Relaxed point defects in MgBeSn2P4 (I-4)

Each is one defect in a periodic cell, named by the atoms that it adds and removes. Nearby atoms may have rearranged, and its site needn't be the most stable one. Unless it was free, the lattice is the bulk crystal's, which may come from another functional.

One P vacancy (Be6Mg6P23Sn12, charge +1), relaxed in r2SCAN:
47
Lattice="2.8063 -8.4188 -5.6701 2.8063 8.4188 -5.6701 8.4188 -2.8063 5.6701" pbc="T T T"
Be 5.639 -2.832 -8.469
Be 5.241 3.112 -8.245
P 6.915 -1.452 -7.289
P 4.307 1.519 -7.213
P 4.391 -4.183 -7.108
Mg 2.835 -2.827 -5.707
Mg 8.363 -2.833 -5.714
Sn 5.641 0.021 -5.688
Sn 11.16 -0.02 -5.687
Sn 5.635 5.616 -5.64
Sn 5.561 -5.87 -5.549
P 7.093 -4.411 -4.163
P 4.08 -1.271 -4.193
P 9.632 -1.291 -4.164
P 12.804 -4.329 -4.099
P 7.156 1.286 -4.149
P 4.084 4.339 -4.132
Sn 5.652 -8.353 -3.018
Be 8.427 -5.607 -2.854
Sn 5.603 -2.808 -2.877
Sn 11.179 -2.815 -2.855
Be 2.847 -0.001 -2.862
Be 8.415 0.007 -2.855
Sn 5.623 2.809 -2.819
Be 8.453 5.611 -2.78
P 7.136 -6.868 -1.581
P 7.166 -1.293 -1.565
P 9.737 -9.943 -1.473
P 9.688 -4.367 -1.53
P 4.052 -4.345 -1.543
P 1.58 -1.247 -1.511
P 4.116 1.22 -1.532
P 9.697 1.278 -1.534
P 7.16 4.352 -1.511
Mg 5.608 -5.619 -0.025
Sn 8.431 -2.805 -0.012
Mg 0.053 -0.006 0.026
Mg 5.688 -0.009 -0.026
Mg 11.214 0.01 0.011
Sn 8.449 2.82 0.006
P 9.891 -7.103 1.487
P 6.851 -4.045 1.506
P 4.428 -1.552 1.508
P 9.967 -1.546 1.529
P 6.915 1.543 1.532
Sn 8.384 -5.549 2.845
Sn 8.448 0.006 2.841

One P vacancy (Be6Mg6P23Sn12, charge -1), loosely relaxed in r2SCAN:
47
Lattice="2.8063 -8.4188 -5.6701 2.8063 8.4188 -5.6701 8.4188 -2.8063 5.6701" pbc="T T T"
Be 5.633 -2.747 -8.522
Be 5.277 3.074 -8.218
P 4.362 -4.026 -7.301
P 4.33 1.485 -7.169
P 6.924 -1.612 -7.146
Sn 5.219 -5.844 -5.714
Sn 5.67 -0.057 -5.667
Sn 11.174 -0.043 -5.701
Mg 8.346 -2.951 -5.616
Mg 2.824 2.82 -5.635
Mg 3.177 -8.116 -5.493
P 6.952 -4.538 -4.219
P 12.89 -4.191 -4.188
P 4.056 -1.294 -4.183
P 9.646 -1.315 -4.144
P 7.161 1.28 -4.14
P 4.116 4.377 -4.146
Sn 5.428 -8.395 -3.021
Be 8.342 -5.653 -2.884
Sn 5.601 -2.861 -2.907
Sn 11.212 -2.832 -2.859
Be 2.855 0.004 -2.855
Be 8.417 -0.004 -2.842
Sn 5.622 2.82 -2.806
P 7.115 -6.963 -1.596
P 9.636 -4.373 -1.57
P 7.114 -1.29 -1.561
P 4.079 -4.367 -1.511
P 1.613 -1.227 -1.466
P 4.059 1.3 -1.545
P 9.73 1.283 -1.526
P 7.188 4.362 -1.503
P 9.817 -9.968 -1.44
Mg 11.238 -5.635 -0.083
Mg 5.667 -5.67 -0.029
Sn 8.411 -2.802 -0.021
Mg 5.585 0.013 -0.025
Sn 8.509 2.863 0.011
Sn 2.908 -2.778 0.059
P 9.939 -7.14 1.502
P 6.888 -4.084 1.527
P 9.95 -1.542 1.518
P 6.901 1.574 1.467
P 4.439 -1.536 1.596
Sn 8.414 0.048 2.808
Sn 8.458 -5.549 2.871
Be 5.692 -2.809 2.883

One Mg vacancy (Be6Mg5P24Sn12, charge -2), loosely relaxed in r2SCAN:
47
Lattice="2.8063 -8.4188 -5.6701 2.8063 8.4188 -5.6701 8.4188 -2.8063 5.6701" pbc="T T T"
Be 5.587 -2.774 -8.549
P 4.328 -4.077 -7.22
P 6.886 -1.543 -7.192
P 4.336 1.539 -7.191
Mg 8.421 -2.815 -5.668
Sn 5.602 -0.009 -5.672
Mg 2.807 2.814 -5.667
Sn 5.522 -5.658 -5.649
P 3.949 -7.016 -4.251
P 7.124 -4.364 -4.16
P 12.894 -4.218 -4.242
P 4.093 4.357 -4.153
P 4.057 -1.285 -4.138
P 9.7 -1.284 -4.136
P 7.143 1.27 -4.138
Sn 5.565 -8.379 -2.885
Be 2.835 -5.661 -2.887
Sn 11.282 -2.85 -2.882
Be 8.411 -5.626 -2.845
Sn 5.608 -2.824 -2.836
Be 2.764 -0.035 -2.802
Be 8.434 0.002 -2.837
Sn 5.611 2.82 -2.815
P 7.151 -6.902 -1.528
P 4.073 -4.358 -1.525
P 9.689 -4.344 -1.539
P 7.144 -1.267 -1.526
P 4.059 1.272 -1.521
P 9.703 1.287 -1.526
P 7.169 4.343 -1.51
P 9.802 -10.068 -1.423
P 1.431 -1.164 -1.425
Sn 8.453 -8.483 -0.041
Mg 5.629 -5.62 0.001
Mg 11.212 -5.637 -0.011
Sn 8.427 -2.811 0
Sn 2.787 -2.747 -0.041
Mg 5.608 0.016 0.007
Sn 8.496 2.85 0.048
P 9.948 -7.169 1.521
P 6.89 -4.082 1.532
P 4.348 -1.527 1.54
P 9.956 -1.532 1.529
P 6.901 1.547 1.521
Sn 8.48 -5.574 2.873
Be 5.654 -2.773 2.868
Sn 8.37 -0.048 2.878

One Mg vacancy (Be6Mg5P24Sn12, charge -1, atomic moments summing to 0.5 μB), loosely relaxed in r2SCAN:
47
Lattice="2.8063 -8.4188 -5.6701 2.8063 8.4188 -5.6701 8.4188 -2.8063 5.6701" pbc="T T T"
Be 5.58 -2.756 -8.533
Be 5.631 2.745 -8.538
P 4.337 -4.07 -7.202
P 6.879 -1.541 -7.179
P 4.332 1.536 -7.189
Mg 8.412 -2.82 -5.661
Sn 11.273 -0.071 -5.666
Sn 5.597 -0.001 -5.665
Mg 2.813 2.821 -5.677
Mg 8.418 2.789 -5.685
Sn 5.537 -5.655 -5.642
Sn 5.593 5.659 -5.633
P 3.956 -7.023 -4.258
P 12.895 -4.212 -4.247
P 7.129 -4.372 -4.145
P 4.055 -1.286 -4.128
P 9.698 -1.292 -4.129
P 7.141 1.273 -4.14
P 4.071 4.353 -4.128
Sn 5.558 -8.381 -2.865
Sn 11.282 -2.856 -2.875
Be 8.418 -5.633 -2.834
Sn 5.62 -2.815 -2.834
Be 2.79 0.028 -2.832
Be 8.43 0.002 -2.842
Sn 5.617 2.82 -2.812
Sn 11.219 2.81 -2.828
Be 8.443 5.596 -2.825
P 9.779 -10.053 -1.499
P 7.17 -6.924 -1.522
P 9.695 -4.352 -1.538
P 4.044 -4.329 -1.538
P 7.147 -1.26 -1.526
P 1.493 -1.216 -1.518
P 4.07 1.282 -1.515
P 9.683 1.28 -1.514
P 7.161 4.342 -1.504
Mg 11.215 -5.629 -0.007
Sn 8.429 -2.812 -0.018
Mg 5.617 0.019 0.004
Sn 8.488 2.859 0.055
P 9.968 -7.162 1.539
P 6.879 -4.089 1.501
P 9.955 -1.521 1.509
P 6.899 1.545 1.526
P 4.357 -1.507 1.559
Sn 8.407 -0.014 2.858

One Be vacancy (Be5Mg6P24Sn12, charge -2), loosely relaxed in r2SCAN:
47
Lattice="2.8063 -8.4188 -5.6701 2.8063 8.4188 -5.6701 8.4188 -2.8063 5.6701" pbc="T T T"
Be 5.616 -2.82 -8.513
P 4.402 1.531 -7.259
P 4.354 -4.087 -7.171
P 6.883 -1.55 -7.2
Sn 5.622 -5.672 -5.651
Mg 8.417 -2.803 -5.676
Sn 5.546 -0.022 -5.691
Mg 2.858 2.77 -5.734
Mg 2.837 -8.365 -5.609
P 7.15 1.255 -4.189
P 4.087 4.347 -4.176
P 4.07 -6.813 -4.088
P 7.161 -4.338 -4.15
P 12.757 -4.342 -4.135
P 4.073 -1.31 -4.122
P 9.689 -1.285 -4.149
Sn 5.576 -8.396 -2.884
Be 8.432 0.005 -2.862
Sn 5.632 2.805 -2.876
Be 8.401 -5.619 -2.836
Sn 5.601 -2.841 -2.784
Sn 11.233 -2.799 -2.777
Be 2.809 -0.015 -2.838
P 3.988 -4.347 -1.594
P 4.112 1.267 -1.552
P 9.679 -9.934 -1.485
P 7.112 -6.875 -1.539
P 9.679 -4.377 -1.507
P 7.171 -1.255 -1.533
P 1.51 -1.235 -1.508
P 9.7 1.28 -1.54
P 7.153 4.341 -1.528
Mg 5.552 -5.559 -0.061
Sn 8.408 -8.342 0.031
Sn 2.856 -2.789 -0.027
Sn 8.417 -2.807 -0.001
Mg 5.627 -0.006 -0.003
Sn 8.436 2.801 -0.002
Mg 11.182 -5.678 0.059
P 6.851 -4.054 1.52
P 4.355 -1.517 1.549
P 9.969 -1.527 1.518
P 6.89 1.533 1.532
P 9.948 -7.2 1.611
Sn 8.435 -5.601 2.783
Be 5.62 -2.782 2.845
Sn 8.427 -0.007 2.855

One Be vacancy (Be5Mg6P24Sn12, charge -1, atomic moments summing to 0.5 μB), relaxed in r2SCAN:
47
Lattice="2.8063 -8.4188 -5.6701 2.8063 8.4188 -5.6701 8.4188 -2.8063 5.6701" pbc="T T T"
Be 5.624 -2.822 -8.516
Sn 8.398 0.001 -8.508
P 4.416 1.51 -7.281
P 4.363 -4.082 -7.179
P 6.871 -1.548 -7.185
Sn 5.635 -5.636 -5.652
Mg 8.42 -2.809 -5.668
Mg 13.982 -2.821 -5.666
Sn 5.549 -0.004 -5.675
Mg 2.869 2.762 -5.742
Mg 2.804 -2.822 -5.649
P 4.083 -6.931 -4.189
P 7.161 1.267 -4.185
P 4.083 4.335 -4.177
P 12.745 -4.353 -4.122
P 7.15 -4.325 -4.123
P 4.083 -1.301 -4.107
P 9.697 -1.283 -4.147
Be 8.447 0.011 -2.868
Sn 5.631 2.801 -2.872
Be 8.393 -5.625 -2.834
Sn 11.224 -2.806 -2.766
Be 2.808 -0.003 -2.839
Be 8.418 5.625 -2.815
Sn 5.61 -2.81 -2.746
P 3.991 -4.328 -1.607
P 9.656 -9.928 -1.5
P 7.104 -6.867 -1.525
P 9.659 -4.378 -1.508
P 1.542 -1.251 -1.507
P 7.192 -1.233 -1.521
P 4.098 1.27 -1.544
P 9.709 1.281 -1.539
P 7.151 4.333 -1.522
Mg 5.544 -5.549 -0.055
Sn 8.405 -8.349 0.025
Sn 2.865 -2.802 -0.002
Sn 8.42 -2.803 0.012
Mg 5.623 -0.003 -0.002
Sn 8.425 2.788 0.007
P 9.951 -7.134 1.543
P 6.839 -4.056 1.521
P 9.978 -1.517 1.523
P 6.876 1.525 1.541
P 4.36 -1.514 1.555
Sn 8.427 -5.589 2.804
Sn 8.426 -0.005 2.856

One Sn vacancy (Be6Mg6P24Sn11, charge -4), loosely relaxed in r2SCAN:
47
Lattice="2.8063 -8.4188 -5.6701 2.8063 8.4188 -5.6701 8.4188 -2.8063 5.6701" pbc="T T T"
Be 5.649 -2.819 -8.573
Sn 8.417 -0.018 -8.503
Be 5.594 2.789 -8.457
P 4.346 -4.051 -7.198
P 6.874 -1.551 -7.193
P 4.356 1.521 -7.112
Sn 5.647 -5.724 -5.781
Mg 8.496 -2.897 -5.782
Mg 2.815 -8.412 -5.67
Sn 11.202 -0.01 -5.674
Sn 5.755 0.036 -5.56
Mg 8.321 2.72 -5.557
Mg 2.9 2.905 -5.55
Sn 5.512 5.588 -5.569
P 7.12 -4.363 -4.194
P 4.073 -1.287 -4.16
P 9.686 -1.321 -4.15
P 4.066 -6.864 -4.122
P 12.786 -4.358 -4.145
P 7.111 1.286 -3.97
P 4.172 4.319 -3.987
Be 8.414 -5.613 -2.882
Be 8.435 -0.005 -2.904
Sn 5.584 -2.841 -2.837
Sn 11.282 -2.807 -2.836
Be 2.812 0.002 -2.802
Sn 11.195 2.793 -2.793
Be 8.402 5.63 -2.796
P 4.087 1.325 -1.687
P 7.135 4.304 -1.677
P 9.711 -9.917 -1.544
P 7.129 -6.846 -1.512
P 4.046 -4.342 -1.47
P 9.694 -4.347 -1.539
P 1.537 -1.262 -1.54
P 7.145 -1.29 -1.549
P 9.697 1.214 -1.487
Mg 5.532 0.085 -0.137
Sn 8.38 2.918 -0.114
Mg 11.222 -5.627 0
Sn 8.398 -2.817 -0.004
P 9.937 -7.161 1.54
P 6.865 -4.083 1.531
P 4.38 -1.487 1.491
P 9.954 -1.539 1.504
P 6.882 1.564 1.452
Sn 8.432 0.051 2.792

One Sn vacancy (Be6Mg6P24Sn11, charge -3, atomic moments summing to 0.5 μB), loosely relaxed in r2SCAN:
47
Lattice="2.8063 -8.4188 -5.6701 2.8063 8.4188 -5.6701 8.4188 -2.8063 5.6701" pbc="T T T"
Be 5.628 -2.812 -8.536
Be 5.6 2.798 -8.475
P 4.341 -4.059 -7.185
P 6.892 -1.549 -7.178
P 4.346 1.542 -7.13
Sn 5.66 -5.725 -5.78
Mg 8.49 -2.946 -5.8
Mg 2.811 -8.414 -5.667
Sn 11.201 -0.003 -5.675
Sn 5.687 0.019 -5.591
Mg 8.367 2.819 -5.622
Sn 5.509 5.611 -5.58
Mg 2.894 2.885 -5.546
P 7.126 -4.368 -4.187
P 9.655 -1.322 -4.174
P 4.067 -6.863 -4.132
P 12.785 -4.352 -4.134
P 4.068 -1.279 -4.141
P 7.234 1.249 -4.075
P 4.137 4.349 -4.009
Sn 5.61 -8.433 -2.852
Be 8.414 -5.614 -2.874
Sn 5.596 -2.838 -2.845
Sn 11.262 -2.806 -2.833
Be 2.814 0.014 -2.787
Be 8.431 -0.042 -2.809
Sn 11.202 2.793 -2.79
Be 8.402 5.61 -2.796
P 4.105 1.339 -1.695
P 7.136 4.23 -1.711
P 9.697 -9.932 -1.534
P 7.124 -6.852 -1.518
P 4.03 -4.316 -1.488
P 9.688 -4.344 -1.534
P 1.531 -1.254 -1.543
P 7.122 -1.288 -1.514
P 9.712 1.214 -1.479
Mg 5.511 0.093 -0.111
Sn 8.394 2.895 -0.088
Mg 11.222 -5.622 0.003
Sn 8.419 -2.803 0.006
P 9.933 -7.157 1.539
P 6.887 -4.066 1.537
P 4.376 -1.503 1.501
P 9.957 -1.53 1.526
P 6.88 1.561 1.467
Sn 8.42 0.045 2.808

One interstitial P atom (Be6Mg6P25Sn12, charge +1), loosely relaxed in r2SCAN:
49
Lattice="2.8063 -8.4188 -5.6701 2.8063 8.4188 -5.6701 8.4188 -2.8063 5.6701" pbc="T T T"
Be 5.67 -2.716 -8.536
Be 5.62 2.799 -8.501
Sn 8.254 0.218 -8.448
P 4.45 -3.918 -7.163
P 6.897 -1.474 -7.194
P 4.357 1.563 -7.181
Sn 5.649 -5.548 -5.676
Mg 2.808 -2.76 -5.67
Mg 8.455 -2.756 -5.716
Mg 8.358 2.739 -5.704
Sn 5.588 5.606 -5.678
Sn 5.577 -0.007 -5.647
Mg 2.816 2.775 -5.628
P 3.984 -6.783 -4.233
P 7.184 -4.28 -4.16
P 12.797 -4.276 -4.165
P 9.731 -6.789 -4.114
P 4.052 -1.26 -4.11
P 9.684 -1.253 -4.146
P 7.133 1.242 -4.131
P 4.08 4.365 -4.136
Sn 5.572 2.77 -2.863
Be 8.589 4.802 -2.918
Be 8.462 -5.503 -2.846
Sn 5.622 -2.78 -2.835
Sn 11.249 -2.77 -2.834
Be 2.801 0.001 -2.811
Be 8.413 -0.02 -2.828
Sn 11.372 2.608 -2.772
P 9.687 -9.712 -1.573
P 7.145 -6.777 -1.579
P 4.087 -4.323 -1.523
P 9.708 -4.276 -1.507
P 1.523 -1.288 -1.535
P 7.147 -1.269 -1.518
P 9.699 1.204 -1.49
P 4.06 1.291 -1.529
P 7.131 4.257 -1.518
Mg 5.729 0.155 -0.061
Sn 8.328 -8.303 0.025
Sn 8.481 2.802 0.018
Sn 8.409 -2.774 0.064
P 4.06 -1.07 1.329
P 7.126 -4.469 1.442
P 10.055 -7.221 1.49
P 9.952 -1.511 1.598
P 5.983 -1.685 2.105
Sn 8.554 0.196 2.849
Mg 8.381 -2.797 5.577

One interstitial P atom (Be6Mg6P25Sn12, charge +3), loosely relaxed in r2SCAN:
49
Lattice="2.8063 -8.4188 -5.6701 2.8063 8.4188 -5.6701 8.4188 -2.8063 5.6701" pbc="T T T"
Be 5.719 -2.784 -8.517
Sn 8.429 -0.016 -8.494
P 4.287 -4.102 -7.283
P 6.868 -1.515 -7.181
P 4.394 1.647 -7.137
Mg 8.41 -2.803 -5.695
Sn 5.605 0.016 -5.655
Mg 8.411 2.796 -5.685
Sn 5.664 -5.692 -5.57
Mg 2.818 -2.804 -5.539
P 9.614 -1.186 -4.208
P 4.075 4.372 -4.16
P 4.049 -6.902 -4.105
P 7.161 -4.308 -4.147
P 12.617 -4.348 -4.076
P 4.098 -1.26 -4.115
P 7.134 1.288 -4.15
Be 8.326 -5.625 -2.856
Be 8.393 0.047 -2.871
Sn 5.582 2.808 -2.88
Be 2.839 -5.578 -2.826
P 11.24 -5.615 -2.775
Sn 5.62 -2.795 -2.809
Sn 11.204 -2.498 -2.817
Be 2.817 -0.053 -2.8
P 9.749 -4.322 -1.632
P 9.724 1.233 -1.586
P 7.097 4.378 -1.6
P 9.615 -10.079 -1.459
P 7.146 -6.873 -1.54
P 4.095 -4.336 -1.524
P 1.537 -1.284 -1.504
P 7.186 -1.243 -1.525
P 4.072 1.281 -1.523
Sn 8.409 2.811 -0.232
Sn 8.42 -8.389 -0.02
Sn 2.837 -2.803 -0.003
Mg 0.045 -0.013 0.007
Mg 5.598 -0.023 -0.016
Mg 11.209 0.044 0.03
Sn 8.362 -2.774 0.057
P 9.964 -7.179 1.53
P 6.877 -4.115 1.525
P 10.04 -1.613 1.509
P 4.361 -1.522 1.53
P 7.024 1.537 1.587
Sn 8.457 -5.613 2.819
Be 5.606 -2.823 2.785
Sn 8.435 -0.299 2.886

One interstitial P atom (Be6Mg6P25Sn12, charge -1), loosely relaxed in r2SCAN:
49
Lattice="2.8063 -8.4188 -5.6701 2.8063 8.4188 -5.6701 8.4188 -2.8063 5.6701" pbc="T T T"
Be 5.617 -2.87 -8.498
Sn 8.428 -0.019 -8.505
Be 5.591 2.803 -8.489
P 6.836 -1.514 -7.192
P 4.24 1.627 -7.15
P 4.426 -4.172 -7.128
Mg 8.406 -2.786 -5.7
Sn 5.56 0.056 -5.69
Sn 5.637 5.574 -5.676
Sn 5.71 -5.708 -5.643
Mg 2.849 8.313 -5.586
P 9.337 -6.415 -4.514
P 7.209 -4.375 -4.16
P 4.12 -1.372 -4.202
P 9.691 -1.265 -4.16
P 7.15 1.297 -4.19
P 4.059 4.328 -4.169
P 4.083 -6.898 -4.124
P 12.747 -4.387 -4.086
Sn 5.664 -2.856 -2.922
Be 8.409 0.028 -2.891
Sn 5.602 2.809 -2.858
Be 8.419 -5.547 -2.786
Sn 11.224 -2.796 -2.821
Be 2.948 -0.232 -2.815
P 7.104 4.519 -1.701
P 4.106 -4.358 -1.556
P 7.155 -1.295 -1.644
P 4.096 1.191 -1.592
P 9.633 1.397 -1.596
P 7.196 -6.914 -1.534
P 9.698 -4.329 -1.508
P 1.563 -1.313 -1.521
P 9.684 -10.125 -1.422
Mg 11.236 -5.666 -0.064
Mg 5.683 -0.014 -0.086
Sn 8.366 3.041 -0.12
Sn 8.462 -8.453 -0.001
Mg 5.659 -5.601 -0.037
Sn 8.46 -2.7 0.002
Mg 10.956 0.089 0.083
P 7.997 0.354 1.016
P 9.981 -7.148 1.51
P 6.906 -4.009 1.452
P 4.359 -1.469 1.451
P 10.227 -1.783 1.589
Be 5.629 -2.74 2.715
Sn 8.417 -5.576 2.762
Sn 8.74 -0.417 3.116

One interstitial P atom (Be6Mg6P25Sn12, charge -3), loosely relaxed in r2SCAN:
49
Lattice="2.8063 -8.4188 -5.6701 2.8063 8.4188 -5.6701 8.4188 -2.8063 5.6701" pbc="T T T"
Be 5.619 -2.807 -8.465
P 6.844 -1.467 -7.184
P 4.255 1.689 -7.245
P 4.472 -4.032 -7.08
Mg 8.388 -2.773 -5.664
Sn 11.203 -0.043 -5.67
Sn 5.502 0.112 -5.731
Sn 5.614 5.541 -5.708
Sn 5.778 -5.558 -5.596
Mg 13.97 -2.807 -5.604
P 3.73 -0.976 -4.283
P 4.11 -6.835 -4.162
P 7.129 1.327 -4.228
P 7.398 -4.457 -4.091
P 12.735 -4.353 -4.089
P 9.642 -1.233 -4.121
P 4.034 4.338 -4.148
Sn 5.611 -2.782 -3.193
Be 2.803 -5.573 -2.868
Be 8.346 0.044 -2.882
Sn 5.618 -8.39 -2.849
Be 8.547 -5.728 -2.813
Sn 11.178 -2.797 -2.802
Sn 5.584 2.799 -2.84
Be 2.642 0.094 -2.562
P 7.088 -1.313 -1.732
P 9.636 -4.358 -1.551
P 4.113 -4.311 -1.621
P 9.619 1.376 -1.617
P 7.087 4.472 -1.625
P 7.182 -6.883 -1.529
P 1.44 -1.332 -1.452
P 4.089 1.262 -1.5
P 9.528 -10.097 -1.43
Mg 11.22 -5.593 -0.076
Mg 5.626 -5.541 -0.079
Mg 5.699 -0.061 -0.104
Sn 8.357 2.948 -0.075
Sn 8.406 -2.625 -0.03
Mg 10.962 0.091 0.067
P 10.603 -2.143 1.118
P 8.426 -0.041 1.182
P 6.849 1.579 1.336
P 4.317 -1.496 1.447
P 9.954 -7.123 1.466
P 6.878 -3.98 1.454
Sn 8.381 -5.575 2.741
Be 5.561 -2.766 2.76
Sn 9.114 -0.746 3.431

One interstitial P atom (Be6Mg6P25Sn12, charge +2, atomic moments summing to 0.5 μB), loosely relaxed in r2SCAN:
49
Lattice="2.8063 -8.4188 -5.6701 2.8063 8.4188 -5.6701 8.4188 -2.8063 5.6701" pbc="T T T"
Be 5.674 -2.708 -8.538
Be 5.6 2.801 -8.506
Sn 8.22 0.247 -8.417
P 4.449 -3.929 -7.17
P 6.898 -1.484 -7.182
P 4.364 1.559 -7.175
Sn 5.632 -5.543 -5.659
Mg 2.812 -2.767 -5.67
Mg 8.451 -2.76 -5.696
Mg 8.346 2.761 -5.68
Sn 5.578 5.582 -5.731
Sn 5.582 -0.004 -5.635
Sn 11.103 0.12 -5.638
Mg 2.842 2.788 -5.623
P 3.964 -6.783 -4.237
P 7.185 -4.295 -4.159
P 12.803 -4.273 -4.165
P 9.741 -6.797 -4.115
P 4.06 -1.271 -4.112
P 9.681 -1.261 -4.134
P 7.143 1.24 -4.118
P 4.106 4.382 -4.116
Be 8.461 -5.519 -2.851
Be 8.587 4.819 -2.868
Sn 5.631 -2.788 -2.844
Sn 11.259 -2.769 -2.831
Be 2.803 -0.016 -2.819
Be 8.421 -0.021 -2.818
Sn 11.353 2.615 -2.784
Sn 5.587 2.758 -2.846
P 9.655 -9.696 -1.605
P 7.134 -6.758 -1.57
P 4.094 -4.335 -1.544
P 9.727 -4.302 -1.53
P 1.513 -1.284 -1.547
P 7.157 -1.281 -1.52
P 9.707 1.204 -1.487
P 4.028 1.283 -1.511
P 7.132 4.257 -1.499
Mg 5.746 0.155 -0.078
Sn 8.455 -2.788 0.015
Sn 8.501 2.799 0.024
P 7.112 -4.4 1.445
P 4.036 -1.114 1.38
P 10.035 -7.217 1.48
P 9.966 -1.523 1.58
P 5.986 -1.635 2.062
Sn 8.585 0.192 2.821
Mg 8.373 -2.796 5.569

One interstitial P atom (Be6Mg6P25Sn12, charge -2, atomic moments summing to 0.5 μB), loosely relaxed in r2SCAN:
49
Lattice="2.8063 -8.4188 -5.6701 2.8063 8.4188 -5.6701 8.4188 -2.8063 5.6701" pbc="T T T"
Be 5.659 -2.826 -8.505
Be 5.598 2.806 -8.506
P 6.856 -1.506 -7.191
P 4.259 1.64 -7.162
P 4.494 -4.071 -7.139
Sn 5.696 -5.679 -5.666
Mg 8.421 -2.777 -5.694
Sn 11.251 -0.059 -5.691
Sn 5.561 0.054 -5.69
Sn 5.618 5.575 -5.687
Mg 2.832 8.357 -5.629
P 9.364 -6.447 -4.481
P 7.227 -4.379 -4.165
P 4.107 -1.362 -4.198
P 7.143 1.294 -4.19
P 4.063 4.33 -4.165
P 4.083 -6.886 -4.137
P 12.776 -4.368 -4.097
P 9.68 -1.249 -4.138
Sn 5.669 -2.854 -2.941
Be 8.391 0.032 -2.88
Sn 5.638 -8.412 -2.828
Be 8.437 -5.535 -2.788
Sn 11.233 -2.793 -2.821
Be 2.917 -0.237 -2.819
Sn 5.59 2.792 -2.809
P 7.125 4.535 -1.685
P 4.099 -4.353 -1.568
P 7.147 -1.291 -1.637
P 4.048 1.154 -1.578
P 9.615 1.377 -1.582
P 7.217 -6.882 -1.537
P 9.7 -4.325 -1.509
P 1.533 -1.321 -1.541
P 9.567 -10.197 -1.432
Mg 11.251 -5.664 -0.073
Mg 5.694 -0.003 -0.074
Sn 8.367 3.034 -0.1
Mg 5.641 -5.609 -0.047
Sn 8.458 -2.691 0.003
Mg 10.976 0.087 0.083
P 8.021 0.307 1.116
P 6.887 -4.017 1.434
P 4.342 -1.465 1.429
P 9.974 -7.162 1.487
P 10.247 -1.806 1.526
Be 5.586 -2.756 2.68
Sn 8.391 -5.599 2.75
Sn 8.824 -0.493 3.23

One interstitial Mg atom (Be6Mg7P24Sn12, charge +2), loosely relaxed in r2SCAN:
49
Lattice="2.8063 -8.4188 -5.6701 2.8063 8.4188 -5.6701 8.4188 -2.8063 5.6701" pbc="T T T"
Be 5.657 -2.802 -8.512
Sn 8.426 -0.015 -8.504
P 4.359 -4.15 -7.158
P 6.867 -1.53 -7.192
P 4.377 1.598 -7.165
Mg 8.403 -2.805 -5.691
Sn 5.616 0.008 -5.661
Mg 2.803 2.833 -5.665
Sn 5.662 -5.672 -5.585
Mg 2.82 -2.795 -5.514
P 12.725 -4.296 -4.174
P 9.634 -1.208 -4.2
P 4.063 4.362 -4.156
P 4.063 -6.895 -4.116
P 7.176 -4.325 -4.136
P 4.121 -1.256 -4.101
P 7.138 1.29 -4.148
Be 8.401 0.031 -2.865
Sn 5.583 2.81 -2.863
Be 2.829 -5.594 -2.83
Be 8.386 -5.609 -2.842
Mg 11.229 -5.616 -2.776
Sn 5.633 -2.813 -2.806
Sn 11.206 -2.593 -2.845
Be 2.823 -0.037 -2.813
P 9.711 1.245 -1.569
P 7.104 4.37 -1.572
P 9.647 -10.017 -1.504
P 7.151 -6.867 -1.539
P 4.083 -4.341 -1.52
P 9.685 -4.264 -1.508
P 1.543 -1.275 -1.523
P 7.176 -1.256 -1.532
P 4.064 1.278 -1.53
Sn 8.41 2.809 -0.162
Mg 5.579 -0.039 -0.051
Sn 8.421 -8.393 -0.023
Mg 5.609 -5.617 -0.012
Sn 2.816 -2.803 0
Mg 0.046 0.018 -0.023
Sn 8.37 -2.769 0.057
P 9.95 -7.175 1.542
P 6.87 -4.097 1.531
P 10.025 -1.59 1.511
P 4.353 -1.533 1.523
P 6.916 1.48 1.491
Sn 8.44 -5.609 2.827
Be 5.598 -2.821 2.803
Sn 8.448 -0.195 2.848

One interstitial Mg atom (Be6Mg7P24Sn12, charge +1, atomic moments summing to 0.5 μB), loosely relaxed in r2SCAN:
49
Lattice="2.8063 -8.4188 -5.6701 2.8063 8.4188 -5.6701 8.4188 -2.8063 5.6701" pbc="T T T"
Be 5.661 -2.8 -8.512
Sn 8.428 -0.003 -8.491
P 6.858 -1.539 -7.19
P 4.394 1.621 -7.166
P 4.409 -4.079 -7.122
Mg 8.406 -2.803 -5.694
Sn 5.61 0.013 -5.664
Sn 5.666 -5.669 -5.595
Mg 2.827 -2.793 -5.51
P 12.739 -4.322 -4.18
P 9.616 -1.199 -4.199
P 7.149 1.285 -4.151
P 4.049 4.37 -4.162
P 4.06 -6.89 -4.125
P 7.195 -4.335 -4.143
P 4.108 -1.24 -4.097
Be 8.389 -5.612 -2.859
Be 8.4 0.033 -2.865
Sn 5.571 2.803 -2.862
Be 2.836 -5.593 -2.835
Mg 11.234 -5.636 -2.779
Sn 5.645 -2.805 -2.812
Sn 11.202 -2.604 -2.832
Be 2.818 -0.038 -2.811
P 9.7 1.243 -1.566
P 7.102 4.384 -1.586
P 9.61 -10.066 -1.482
P 7.17 -6.85 -1.538
P 4.082 -4.347 -1.523
P 9.668 -4.321 -1.489
P 1.538 -1.27 -1.523
P 7.188 -1.239 -1.521
P 4.058 1.256 -1.523
Sn 8.394 2.819 -0.166
Sn 8.418 -8.405 -0.025
Mg 5.615 -5.616 -0.016
Sn 2.815 -2.805 -0.005
Mg 0.035 0.012 -0.014
Mg 5.587 -0.035 -0.041
Mg 11.22 0.024 0.003
Sn 8.389 -2.771 0.051
P 9.953 -7.181 1.537
P 6.867 -4.088 1.523
P 10.05 -1.605 1.505
P 4.349 -1.532 1.516
P 6.887 1.52 1.47
Sn 8.434 -5.61 2.82
Be 5.585 -2.825 2.79
Sn 8.447 -0.204 2.877
